Relaxed point defects in Zr2I3Cl3 (Amm2)

Each is one defect in a periodic cell, named by the atoms that it adds and removes. Nearby atoms may have rearranged, and its site needn't be the most stable one. Unless it was free, the lattice is the bulk crystal's, which may come from another functional.

Zr in place of one I atom (Cl18I17Zr13, charge +2, atomic moments summing to 0.6 μB), relaxed in r2SCAN+rVV10:
48
Lattice="0 -12.108 0 0 -6.054 10.6798 -12.5328 0 0" pbc="T T T"
Zr -7.844 -0.089 0.115
Zr -4.661 -0.089 0.119
I -9.341 -10.046 1.289
I -3.162 -10.041 1.276
I -9.809 -2.096 1.3
I -2.698 -2.085 1.326
Cl -9.387 -6.026 1.502
Cl -3.152 -6.017 1.503
Cl -0.005 -7.581 2.34
Cl -0.001 -4.188 2.342
Cl -6.269 -4.45 2.392
Zr -12.515 -1.543 2.354
I -6.26 -12.423 2.538
Cl -6.269 -7.867 2.495
Zr -10.926 -5.998 3.546
Zr -1.615 -5.999 3.547
Zr -7.823 -6.116 3.551
Zr -4.715 -6.117 3.552
I -9.288 -3.874 4.599
I -3.253 -3.878 4.611
I -9.511 -8.172 4.698
I -3.03 -8.172 4.7
Cl -0.007 -13.353 4.973
Cl -9.304 -12.023 4.998
Cl -3.249 -12.022 5.006
I -0.003 -5.728 5.936
Cl -6.277 -13.89 6.033
Cl -6.276 -10.414 6.031
Cl -0.013 -10.202 6.018
I -6.273 -6.145 5.994
Zr -10.99 -12.021 6.932
Zr -1.566 -12.016 6.938
Zr -7.797 -12.138 7.097
Zr -4.76 -12.139 7.102
I -9.575 -14.282 8.025
I -2.973 -14.276 8.03
I -9.406 -10.013 8.239
I -3.147 -10.02 8.254
Cl -9.263 -6.223 8.699
Cl -3.242 -6.228 8.703
Cl -12.52 -7.444 9.232
I -0.012 -12.081 9.365
I -6.286 -12.304 9.54
Cl -6.251 -16.601 9.744
Cl -6.252 -7.974 9.9
Cl -12.521 -16.038 10.077
Zr -11.006 -17.992 10.582
Zr -1.497 -17.994 10.586

I in place of one Zr atom (Cl18I19Zr11, charge -3), loosely relaxed in r2SCAN+rVV10:
48
Lattice="0 -12.108 0 0 -6.054 10.6798 -12.5328 0 0" pbc="T T T"
Zr -4.612 -12.134 0.276
I -9.086 -9.949 0.922
I -9.229 -2.202 0.873
Cl -3.085 -6.064 1.333
Cl -9.352 -6.071 1.356
I -2.93 -1.954 1.539
I -3.074 -10.176 1.649
Cl -12.479 -7.783 2.32
Cl -12.483 -4.351 2.286
Cl -6.194 -4.353 2.268
I -12.211 -12.047 2.369
Cl -6.183 -7.769 2.361
I -6.319 -12.259 2.633
Zr -10.904 -6.054 3.389
Zr -1.513 -6.061 3.369
Zr -7.784 -6.034 3.399
Zr -4.621 -6.032 3.389
I -9.358 -3.857 4.445
I -9.324 -8.202 4.509
I -3.042 -3.939 4.606
I -3.086 -8.108 4.686
Cl -9.571 -12.111 5.065
Cl -3.341 -12.095 5.099
I -12.488 -6.053 5.778
I -6.18 -5.914 5.786
Cl -0.217 -13.794 5.983
Cl -6.474 -10.41 6.019
Cl -0.22 -10.41 5.98
Cl -6.481 -13.826 6.06
Zr -11.152 -12.102 7.096
Zr -8.076 -12.104 7.136
Zr -4.889 -12.104 7.135
Zr -1.787 -12.102 7.127
I -9.631 -14.306 8.15
I -9.627 -9.894 8.126
I -3.347 -14.268 8.204
I -3.351 -9.955 8.238
Cl -8.172 -6.273 8.315
Cl -3.039 -6.027 8.904
I -11.267 -5.891 9.05
I -0.177 -12.081 9.519
I -6.492 -12.128 9.559
Cl -5.917 -16.371 9.804
Cl -0.651 -8.353 9.855
Cl -5.881 -8.003 9.944
Cl -0.786 -15.711 10.013
Zr -1.047 -18.117 10.631
Zr -7.581 -6.114 10.657

I in place of one Zr atom (Cl18I19Zr11, charge -2, atomic moments summing to 0.7 μB), loosely relaxed in r2SCAN+rVV10:
48
Lattice="0 -12.108 0 0 -6.054 10.6798 -12.5328 0 0" pbc="T T T"
Zr -4.618 -12.148 0.384
I -9.284 -2.201 0.908
I -9.104 -9.955 0.952
Cl -3.074 -6.061 1.32
Cl -9.34 -6.075 1.356
I -2.908 -1.97 1.514
I -3.071 -10.17 1.617
Cl -12.469 -7.787 2.311
Cl -6.179 -7.769 2.34
Cl -12.471 -4.348 2.276
Cl -6.187 -4.336 2.261
I -12.217 -12.037 2.372
I -6.378 -12.245 2.638
Zr -10.905 -6.055 3.384
Zr -1.498 -6.058 3.357
Zr -7.761 -6.03 3.394
Zr -4.62 -6.029 3.367
I -9.313 -8.189 4.521
I -9.355 -3.868 4.464
I -3.036 -3.931 4.584
I -3.087 -8.112 4.659
Cl -9.583 -12.101 5.057
Cl -3.361 -12.096 5.096
I -12.494 -6.064 5.766
I -6.143 -5.908 5.772
Cl -6.486 -13.812 6.044
Cl -0.229 -13.798 5.976
Cl -6.48 -10.39 6.015
Cl -0.233 -10.41 5.971
Zr -11.174 -12.102 7.085
Zr -8.078 -12.091 7.124
Zr -4.91 -12.093 7.135
Zr -1.793 -12.104 7.122
I -9.631 -14.29 8.148
I -9.646 -9.897 8.12
I -3.376 -14.262 8.211
I -3.357 -9.946 8.23
Cl -8.112 -6.337 8.3
Cl -3.035 -6.041 9.034
I -11.161 -5.873 9.027
I -0.183 -12.087 9.51
I -6.51 -12.103 9.554
Cl -0.584 -8.335 9.823
Cl -5.948 -16.45 9.861
Cl -0.75 -15.731 9.974
Cl -5.918 -7.972 10.037
Zr -0.912 -6.006 10.588
Zr -7.748 -6.134 10.652
